Relaxed structures from a DFT study of interstitial Mg at the threading mixed (a+c) dislocation in GaN (P63mc)

They can include metastable forms and reference structures, such as a clean host or a free molecule. Learned potentials proposed many of the starting structures, and made any amorphous part.

The defect in the dipole's cell (Ga336MgN336, charge +2), relaxed in r2SCAN:
673
Lattice="19.2073 -19.3712 2.4399 18.9034 19.3712 -3.2153 0 0 10.3674" pbc="T T T"
N 21.722 9.212 -1.76
N 16.993 11.987 -1.809
N 23.356 11.992 -1.775
N 20.198 11.98 -1.721
N 15.575 14.836 -1.655
N 18.787 14.766 -1.583
N 21.961 14.761 -1.6
Ga 28.041 7.449 -1.513
Ga 13.688 10.093 -1.495
Ga 15.305 7.258 -1.362
Ga 26.458 10.162 -1.369
N 20.664 17.54 -1.385
N 17.494 17.575 -1.362
Ga 24.918 7.423 -1.2
Ga 16.921 10.1 -1.231
Ga 23.315 10.156 -1.166
Ga 15.421 12.948 -1.205
Ga 24.959 12.916 -1.171
Ga 26.619 4.717 -1.133
Ga 18.56 7.339 -1.124
Ga 21.767 7.384 -1.076
Ga 20.138 10.126 -1.12
Ga 18.626 12.896 -1.065
Ga 21.809 12.906 -1.057
Ga 20.338 4.609 -0.911
Ga 23.51 4.647 -0.942
Ga 17.238 15.713 -0.889
Ga 20.421 15.681 -0.884
Ga 28.602 2.087 -0.796
Ga 25.455 1.917 -0.71
Ga 19.129 18.465 -0.656
Ga 35.383 1.014 -0.572
Ga 32.225 1.265 -0.577
Ga 19.137 1.82 -0.63
Ga 22.295 1.868 -0.646
Ga 30.338 -0.516 -0.494
Ga 24.199 -0.88 -0.356
Ga 27.357 -0.807 -0.385
N 32.566 4.78 -0.383
N 7.086 4.641 -0.279
Ga 12.853 0.538 -0.124
Ga 34.174 3.797 -0.102
N 10.359 4.576 -0.11
N 8.857 7.386 -0.075
Ga 9.894 0.843 0.038
Ga 3.597 0.929 0.076
Ga 6.751 0.917 0.053
N 10.508 10.177 0.067
Ga 29.562 -3.582 0.208
N 12.118 7.321 0.222
Ga 16.778 -3.8 0.302
Ga 5.452 3.699 0.271
Ga 8.659 3.664 0.335
N 29.546 4.803 0.257
N 31.468 -4.417 0.439
N 13.718 4.408 0.402
Ga 7.202 6.462 0.448
N 27.977 7.473 0.426
N 13.727 10.154 0.455
Ga 11.931 3.568 0.559
Ga 10.422 6.404 0.638
N 15.335 7.274 0.606
N 26.408 10.186 0.574
N 12.198 -4.775 0.718
Ga 31.184 4.103 0.704
N 24.892 7.419 0.744
N 16.925 10.122 0.731
N 15.388 12.962 0.743
Ga 15.388 -6.589 0.82
Ga 31.274 -6.354 0.834
N 26.592 4.691 0.807
N 18.57 7.331 0.838
N 20.124 10.135 0.835
N 23.284 10.168 0.783
N 24.903 12.95 0.777
N 10.642 -7.44 0.879
N 17.132 4.502 0.931
Ga 29.602 6.613 0.876
N 21.763 7.376 0.876
Ga 12.065 9.184 0.872
N 18.588 12.915 0.891
N 21.764 12.931 0.895
N 20.362 4.582 1.047
N 23.52 4.624 1.007
Ga 13.673 6.276 1.023
N 33.523 -1.665 1.118
Ga 28.02 9.277 1.058
Ga 13.717 12.021 1.086
N 17.151 15.725 1.06
N 20.352 15.709 1.067
N 7.559 -7.389 1.24
Ga 13.839 -4.066 1.174
N 25.488 1.879 1.245
N 28.656 2.009 1.152
Ga 15.297 9.148 1.215
Ga 12.274 -6.586 1.327
N 9.234 -4.667 1.269
N 16.01 1.638 1.35
N 19.163 1.781 1.328
N 22.325 1.836 1.31
Ga 26.503 6.535 1.309
Ga 24.888 9.249 1.346
N 19.065 18.496 1.296
Ga 33.165 -3.546 1.373
N 30.311 -0.544 1.425
N 35.383 1.028 1.382
N 32.259 1.317 1.36
Ga 28.19 3.84 1.397
Ga 16.964 6.388 1.415
Ga 18.529 9.191 1.431
Ga 16.962 11.971 1.415
Ga 10.693 -9.241 1.494
N 6.182 -4.608 1.511
Ga 23.376 6.48 1.52
Ga 21.732 9.222 1.47
Ga 20.186 11.971 1.506
Ga 23.36 11.991 1.459
Ga 15.449 14.812 1.487
N 11.209 -1.984 1.563
N 21.062 -0.962 1.639
N 24.217 -0.919 1.597
N 27.344 -0.843 1.558
Ga 15.61 3.504 1.59
Ga 20.199 6.447 1.557
Ga 18.746 14.745 1.618
Ga 21.938 14.748 1.627
N 8.075 -1.847 1.693
N 14.762 -1.359 1.699
N 17.892 -1.056 1.71
Ga 18.813 3.648 1.743
Ga 25.132 3.74 1.67
Ga 9.172 -6.504 1.781
Ga 10.837 -3.822 1.848
N 4.921 -1.828 1.783
Ga 35.18 -0.845 1.827
N 12.834 0.572 1.803
Ga 21.996 3.699 1.762
N 34.143 3.862 1.829
Ga 20.634 17.522 1.839
N 22.991 -3.706 1.903
N 26.174 -3.667 1.905
Ga 32.115 -0.583 1.935
Ga 17.456 17.549 1.852
N 19.847 -3.748 1.995
N 3.613 0.948 2.03
N 6.772 0.944 2.006
N 9.907 0.888 1.988
Ga 23.956 0.958 2.021
Ga 27.146 1.051 1.956
Ga 30.382 1.523 2.037
N 23.079 -14.721 2.13
N 24.791 -6.461 2.127
Ga 7.787 -3.705 2.145
Ga 17.665 0.828 2.097
Ga 20.796 0.912 2.063
N 19.912 -14.714 2.203
N 24.825 -11.972 2.242
N 23.257 -9.228 2.238
N 21.603 -6.488 2.16
N 28.028 -6.433 2.247
N 16.755 -3.881 2.237
N 29.433 -3.568 2.17
Ga 14.653 0.576 2.248
Ga 33.866 2.014 2.156
N 5.475 3.722 2.229
N 21.629 -11.979 2.265
N 20.083 -9.248 2.344
N 26.472 -9.209 2.29
Ga 4.668 -3.686 2.281
Ga 22.685 -1.835 2.349
Ga 25.841 -1.778 2.322
Ga 29.004 -1.63 2.269
N 8.692 3.703 2.298
N 16.789 -14.654 2.396
N 18.472 -11.968 2.429
N 18.458 -6.54 2.353
Ga 19.535 -1.884 2.42
Ga 12.885 -1.409 2.406
Ga 9.721 -1 2.391
N 7.224 6.482 2.408
Ga 16.382 -2.037 2.523
Ga 3.383 -0.915 2.521
Ga 6.546 -0.925 2.467
N 11.97 3.603 2.521
N 31.058 3.741 2.514
Ga 19.647 -18.43 2.566
N 16.927 -9.258 2.607
Ga 24.602 -4.586 2.61
N 10.461 6.431 2.605
Ga 21.488 -15.674 2.74
N 15.33 -11.938 2.747
Ga 21.453 -4.624 2.658
Ga 27.796 -4.533 2.656
Ga 11.572 1.7 2.719
Ga 8.398 1.82 2.733
Ga 5.231 1.855 2.727
Ga 23.208 -7.376 2.812
N 15.329 -6.558 2.758
N 31.314 -6.373 2.773
Ga 18.366 -4.687 2.838
Ga 2.069 1.856 2.76
N 29.543 6.537 2.812
N 12.102 9.195 2.848
Ga 18.352 -15.657 2.86
Ga 20.062 -12.912 2.944
Ga 23.219 -12.906 2.851
Ga 21.683 -10.154 2.925
Ga 24.854 -10.133 2.891
Ga 20.068 -7.412 2.93
Ga 26.398 -7.343 2.852
Ga 7.102 4.61 2.945
Ga 32.668 4.677 2.868
Ga 28.059 -10.135 3.012
N 13.781 -9.241 3.002
N 13.718 -3.77 2.99
N 13.731 6.299 3.001
N 27.97 9.241 2.997
Ga 18.542 -10.161 3.109
Ga 29.61 -7.33 3.101
Ga 10.361 4.527 3.103
Ga 8.833 7.359 3.146
N 13.715 12.049 3.073
Ga 16.937 -12.879 3.18
N 12.2 -11.896 3.193
Ga 16.954 -7.441 3.221
Ga 31.214 -4.425 3.227
N 15.314 9.165 3.187
N 12.21 -6.525 3.266
Ga 15.305 -4.721 3.315
N 33.062 -3.577 3.339
N 28.093 3.743 3.336
N 26.447 6.488 3.252
N 24.857 9.231 3.292
Ga 10.435 10.137 3.3
Ga 15.406 -10.143 3.439
N 10.634 -9.206 3.435
N 16.983 6.378 3.379
Ga 12.073 7.282 3.431
N 18.531 9.197 3.393
N 21.719 9.213 3.423
N 16.958 12 3.385
N 23.354 11.992 3.408
N 15.534 3.524 3.524
Ga 29.691 4.748 3.499
N 20.182 6.428 3.513
N 23.339 6.45 3.47
N 20.191 11.979 3.462
N 15.576 14.842 3.479
Ga 13.827 -12.797 3.59
N 25.063 3.69 3.615
Ga 13.744 4.405 3.634
Ga 13.679 10.128 3.628
N 18.813 14.757 3.577
N 21.968 14.759 3.578
Ga 13.833 -7.446 3.661
N 9.107 -6.46 3.724
N 18.765 3.622 3.7
N 21.942 3.659 3.715
Ga 28.041 7.45 3.67
N 10.736 -3.733 3.783
N 35.112 -0.828 3.774
Ga 15.298 7.266 3.808
Ga 26.457 10.162 3.814
N 20.667 17.541 3.795
N 17.496 17.588 3.817
Ga 12.263 -10.106 3.863
N 32.077 -0.592 3.873
N 27.065 1.008 3.915
Ga 16.907 10.108 3.942
Ga 15.351 12.95 3.932
Ga 12.349 -4.726 3.965
N 17.613 0.79 4.045
N 20.739 0.864 4.015
N 23.889 0.908 3.976
N 30.296 1.358 3.971
Ga 26.616 4.721 4.049
Ga 24.916 7.425 3.983
Ga 23.314 10.156 4.017
Ga 24.958 12.916 4.012
Ga 10.71 -7.416 4.124
N 7.712 -3.653 4.089
N 33.848 2.084 4.104
Ga 17.082 4.547 4.142
Ga 18.554 7.343 4.056
Ga 21.764 7.386 4.106
Ga 20.134 10.126 4.061
Ga 18.614 12.893 4.105
Ga 21.806 12.905 4.124
N 4.6 -3.646 4.229
N 28.888 -1.65 4.209
N 14.613 0.552 4.18
Ga 23.505 4.652 4.24
N 22.623 -1.887 4.303
N 25.774 -1.831 4.279
Ga 33.455 -1.751 4.293
N 12.824 -1.322 4.34
N 9.656 -0.944 4.35
Ga 20.332 4.611 4.271
Ga 17.327 15.719 4.268
Ga 20.442 15.681 4.294
N 19.478 -1.939 4.373
N 6.479 -0.877 4.421
Ga 28.588 2.099 4.381
N 19.654 -18.415 4.52
Ga 7.586 -7.386 4.482
Ga 9.264 -4.69 4.514
N 16.375 -2.116 4.472
N 3.319 -0.876 4.473
Ga 22.283 1.872 4.537
Ga 25.434 1.936 4.468
Ga 19.144 18.474 4.526
N 21.384 -4.671 4.607
N 24.527 -4.63 4.565
N 27.661 -4.588 4.602
Ga 35.352 0.984 4.592
Ga 32.213 1.254 4.601
Ga 15.982 1.711 4.573
Ga 19.13 1.823 4.553
N 21.501 -15.657 4.693
Ga 6.174 -4.621 4.747
Ga 30.297 -0.495 4.698
N 11.505 1.793 4.677
N 2.014 1.892 4.712
N 5.183 1.897 4.681
N 8.355 1.873 4.689
N 18.348 -15.639 4.807
N 23.226 -12.892 4.804
N 24.858 -10.131 4.848
N 23.178 -7.398 4.766
N 26.388 -7.361 4.815
N 18.281 -4.747 4.782
Ga 11.154 -2.071 4.798
Ga 24.162 -0.872 4.824
Ga 27.264 -0.741 4.795
N 32.571 4.782 4.801
N 20.05 -12.902 4.892
N 21.665 -10.156 4.875
N 20.018 -7.437 4.877
Ga 8.042 -1.88 4.92
Ga 14.728 -1.283 4.937
Ga 17.863 -0.996 4.933
Ga 21.023 -0.921 4.867
N 7.087 4.647 4.907
N 28.076 -10.14 4.98
Ga 29.061 -3.393 5.031
Ga 4.893 -1.848 5.011
N 16.904 -12.865 5.12
N 18.504 -10.167 5.053
N 29.594 -7.379 5.06
N 30.798 -4.531 5.119
Ga 22.927 -3.671 5.134
Ga 26.045 -3.619 5.137
Ga 12.85 0.54 5.06
Ga 34.172 3.788 5.08
N 10.357 4.582 5.074
N 8.864 7.409 5.114
N 16.882 -7.477 5.162
Ga 19.817 -3.71 5.23
Ga 9.89 0.844 5.221
Ga 6.747 0.917 5.236
Ga 18.12 -17.495 5.28
N 15.184 -4.816 5.251
Ga 3.588 0.927 5.259
N 10.526 10.249 5.271
Ga 19.96 -14.75 5.439
Ga 23.111 -14.749 5.36
N 15.347 -10.168 5.38
Ga 21.587 -6.464 5.393
Ga 24.742 -6.435 5.351
N 29.546 4.809 5.438
N 12.118 7.336 5.406
N 13.755 -12.855 5.529
Ga 21.653 -11.992 5.499
Ga 24.828 -11.983 5.469
Ga 23.252 -9.221 5.469
Ga 26.442 -9.206 5.511
Ga 27.929 -6.377 5.47
Ga 16.77 -3.8 5.487
Ga 5.451 3.701 5.456
Ga 8.658 3.666 5.52
Ga 16.86 -14.704 5.637
Ga 20.102 -9.242 5.582
N 13.756 -7.484 5.6
Ga 18.473 -6.513 5.595
N 13.71 4.412 5.581
Ga 7.207 6.473 5.634
N 27.977 7.474 5.61
N 13.754 10.129 5.616
Ga 18.52 -11.987 5.669
Ga 31.186 -6.484 5.7
Ga 11.927 3.571 5.743
N 12.199 -10.141 5.801
Ga 16.972 -9.27 5.85
Ga 10.424 6.412 5.822
N 15.341 7.255 5.783
N 26.409 10.185 5.758
N 12.197 -4.775 5.902
Ga 31.184 4.111 5.88
N 24.892 7.42 5.928
N 16.929 10.122 5.914
N 15.405 13.003 5.925
Ga 15.393 -11.976 5.989
Ga 15.385 -6.589 6.004
N 26.59 4.694 5.99
N 18.57 7.329 6.02
N 20.128 10.133 6.018
N 23.287 10.167 5.967
N 24.908 12.95 5.96
N 10.641 -7.44 6.063
N 17.134 4.497 6.113
Ga 29.603 6.616 6.059
N 21.763 7.376 6.06
Ga 12.064 9.198 6.058
N 18.616 12.925 6.067
N 21.776 12.931 6.077
Ga 13.838 -9.271 6.246
N 20.361 4.582 6.23
N 23.517 4.627 6.19
Ga 13.67 6.274 6.208
Ga 28.021 9.277 6.241
N 20.406 15.716 6.247
N 17.312 15.753 6.224
N 33.543 -1.582 6.266
N 28.653 2.019 6.331
Ga 12.27 -11.933 6.436
N 7.558 -7.389 6.423
Ga 13.837 -4.066 6.359
N 25.475 1.893 6.427
Ga 15.333 9.096 6.408
Ga 14.014 11.803 6.434
Ga 12.273 -6.586 6.511
N 9.234 -4.667 6.453
N 32.262 1.333 6.54
N 16.009 1.635 6.533
N 19.161 1.779 6.511
N 22.319 1.838 6.494
Ga 26.503 6.538 6.493
Ga 24.889 9.249 6.53
N 19.105 18.512 6.477
N 30.307 -0.53 6.611
N 35.393 1.069 6.551
Ga 28.19 3.849 6.578
Ga 16.972 6.376 6.602
Ga 18.54 9.184 6.617
Ga 17.029 11.962 6.601
Ga 23.368 11.988 6.643
Ga 10.692 -9.241 6.678
N 6.184 -4.608 6.693
N 11.208 -1.984 6.747
N 27.298 -0.789 6.741
Ga 20.201 6.445 6.741
Ga 23.376 6.481 6.704
Ga 21.736 9.219 6.655
Ga 20.206 11.965 6.69
Ga 33.659 -3.336 6.825
N 21.053 -0.961 6.823
N 24.197 -0.91 6.778
Ga 15.618 3.5 6.78
Ga 18.84 14.745 6.83
Ga 21.971 14.746 6.815
Ga 15.743 14.836 6.787
N 8.075 -1.846 6.876
N 14.76 -1.361 6.882
N 17.887 -1.057 6.894
Ga 18.815 3.646 6.928
Ga 21.994 3.7 6.946
Ga 25.128 3.748 6.856
Ga 9.171 -6.504 6.964
Ga 30.579 -4.339 6.971
Ga 10.836 -3.822 7.032
N 29.036 -3.374 7.007
N 4.923 -1.828 6.965
Ga 35.227 -0.774 7.013
N 12.833 0.572 6.988
N 34.143 3.871 7.013
Ga 20.662 17.526 7.029
N 22.964 -3.703 7.089
N 26.102 -3.648 7.101
Ga 32.11 -0.553 7.13
Ga 17.515 17.577 7.053
N 18.061 -17.457 7.23
N 19.837 -3.749 7.18
N 6.773 0.946 7.189
N 9.907 0.889 7.172
Ga 20.793 0.912 7.248
N 3.615 0.95 7.213
Ga 23.95 0.965 7.206
Ga 27.132 1.088 7.153
Ga 30.395 1.574 7.229
N 23.077 -14.722 7.314
N 21.596 -6.488 7.345
N 24.775 -6.454 7.31
Ga 7.788 -3.705 7.327
Ga 17.664 0.826 7.281
Ga 33.869 2.026 7.344
N 19.907 -14.72 7.387
N 21.628 -11.981 7.449
N 24.827 -11.967 7.427
N 23.257 -9.228 7.423
N 27.992 -6.353 7.439
N 16.75 -3.883 7.422
Ga 14.652 0.575 7.432
N 5.478 3.726 7.412
N 20.082 -9.251 7.528
N 26.477 -9.192 7.474
N 18.455 -6.541 7.537
Ga 4.674 -3.687 7.462
Ga 22.675 -1.832 7.537
Ga 25.82 -1.757 7.511
Ga 28.953 -1.521 7.479
N 8.694 3.705 7.482
N 16.785 -14.66 7.579
N 18.471 -11.971 7.613
Ga 19.53 -1.884 7.605
Ga 12.884 -1.408 7.59
Ga 9.721 -0.999 7.574
N 7.234 6.494 7.592
Ga 19.63 -18.439 7.746
N 31.141 -6.029 7.681
Ga 16.38 -2.037 7.707
Ga 3.388 -0.913 7.703
Ga 6.547 -0.924 7.65
N 11.97 3.604 7.705
N 31.053 3.737 7.69
N 16.928 -9.26 7.791
Ga 21.44 -4.625 7.845
Ga 24.568 -4.583 7.806
N 10.466 6.435 7.788
Ga 21.485 -15.677 7.923
N 15.332 -11.939 7.93
N 15.328 -6.56 7.942
Ga 27.714 -4.467 7.911
Ga 11.572 1.701 7.903
Ga 8.398 1.821 7.917
Ga 2.074 1.86 7.943
Ga 5.233 1.858 7.91
Ga 18.345 -15.667 8.04
Ga 23.22 -12.905 8.035
Ga 23.202 -7.376 7.997
Ga 26.39 -7.325 8.034
Ga 18.361 -4.688 8.024
N 29.543 6.534 7.996
N 12.126 9.199 8.025
Ga 20.06 -12.915 8.127
Ga 21.683 -10.155 8.109
Ga 24.859 -10.126 8.075
Ga 20.065 -7.415 8.115
Ga 7.106 4.617 8.128
Ga 32.665 4.676 8.052
Ga 28.069 -10.103 8.204
N 13.781 -9.242 8.186
N 13.718 -3.771 8.176
N 13.737 6.297 8.185
N 27.971 9.24 8.181
Ga 18.541 -10.164 8.293
Ga 29.625 -7.214 8.272
Ga 10.362 4.529 8.287
Ga 8.846 7.376 8.328
N 13.767 12.045 8.308
Ga 16.936 -12.883 8.363
N 12.202 -11.896 8.377
Ga 16.953 -7.443 8.405
N 12.211 -6.526 8.449
N 26.449 6.485 8.436
N 15.326 9.156 8.373
Ga 15.303 -4.722 8.5
N 28.095 3.735 8.521
N 24.858 9.23 8.475
Ga 10.483 10.185 8.466
Ga 15.406 -10.144 8.623
N 10.635 -9.207 8.618
N 16.988 6.373 8.565
Ga 12.077 7.282 8.616
N 18.54 9.191 8.575
N 33.472 -3.429 8.657
N 15.539 3.521 8.711
Ga 29.69 4.747 8.686
N 20.186 6.425 8.696
N 23.342 6.447 8.654
Ga 13.83 -12.797 8.774
Ga 13.833 -7.447 8.845
N 25.07 3.681 8.802
Ga 13.749 4.404 8.82
N 9.109 -6.461 8.907
N 18.77 3.619 8.885
N 21.947 3.656 8.899
Ga 12.264 -10.106 9.046
Mg 32.201 -4.893 9.044
N 10.739 -3.734 8.966
N 35.194 -0.77 8.959
Ga 12.349 -4.728 9.148
N 32.132 -0.58 9.055
N 27.095 0.981 9.112
N 17.619 0.788 9.23
N 20.748 0.862 9.201
N 23.904 0.902 9.162
N 30.315 1.355 9.158
Ga 10.711 -7.417 9.308
N 7.719 -3.653 9.272
N 33.863 2.093 9.293
Ga 17.088 4.544 9.331
N 4.62 -3.645 9.411
N 29.003 -1.759 9.429
N 14.617 0.55 9.364
N 22.651 -1.886 9.491
N 25.824 -1.835 9.465
Ga 33.566 -1.648 9.548
N 12.828 -1.324 9.524
N 9.66 -0.944 9.533
N 19.491 -1.939 9.559
N 6.488 -0.876 9.605
N 19.656 -18.408 9.701
Ga 7.589 -7.387 9.665
Ga 9.268 -4.691 9.698
N 16.381 -2.116 9.656
N 3.337 -0.872 9.656
N 21.418 -4.665 9.795
N 24.616 -4.616 9.762
Ga 15.987 1.707 9.758
N 21.503 -15.652 9.876
Ga 6.187 -4.622 9.931
N 27.942 -4.528 9.879
N 11.509 1.791 9.86
N 2.026 1.898 9.895
N 5.189 1.897 9.864
N 8.359 1.872 9.872
N 18.352 -15.627 9.988
N 23.232 -12.887 9.988
N 24.874 -10.119 10.032
N 23.202 -7.387 9.951
N 26.437 -7.338 9.997
N 18.294 -4.745 9.967
Ga 11.157 -2.072 9.982
N 20.054 -12.896 10.075
N 21.674 -10.15 10.058
N 20.029 -7.432 10.061
Ga 8.048 -1.88 10.104
Ga 14.732 -1.284 10.122
Ga 17.872 -0.998 10.118
Ga 21.04 -0.924 10.052
N 18.508 -10.163 10.237
N 28.108 -10.105 10.165
Ga 4.905 -1.848 10.196
N 16.905 -12.86 10.304
N 16.887 -7.476 10.346
N 29.749 -7.269 10.251
Ga 22.975 -3.671 10.319
Ga 26.177 -3.611 10.327
N 15.19 -4.815 10.435
Ga 19.837 -3.71 10.414
Ga 18.132 -17.477 10.464
Ga 23.115 -14.745 10.544
Ga 24.777 -6.429 10.538
Ga 19.964 -14.744 10.622
N 15.348 -10.167 10.564
Ga 21.602 -6.462 10.577
N 13.753 -12.856 10.713
Ga 21.658 -11.987 10.682
Ga 24.834 -11.976 10.653
Ga 23.262 -9.215 10.653
Ga 26.46 -9.192 10.697
Ga 28.012 -6.383 10.654
Ga 16.861 -14.699 10.822
Ga 20.108 -9.239 10.765
N 13.758 -7.484 10.784
Ga 18.479 -6.512 10.778
Ga 18.522 -11.983 10.853
N 12.199 -10.141 10.985
Ga 16.974 -9.269 11.033
Ga 15.393 -11.976 11.173
Ga 13.838 -9.271 11.43
Ga 12.269 -11.933 11.621
N 18.083 -17.438 12.416
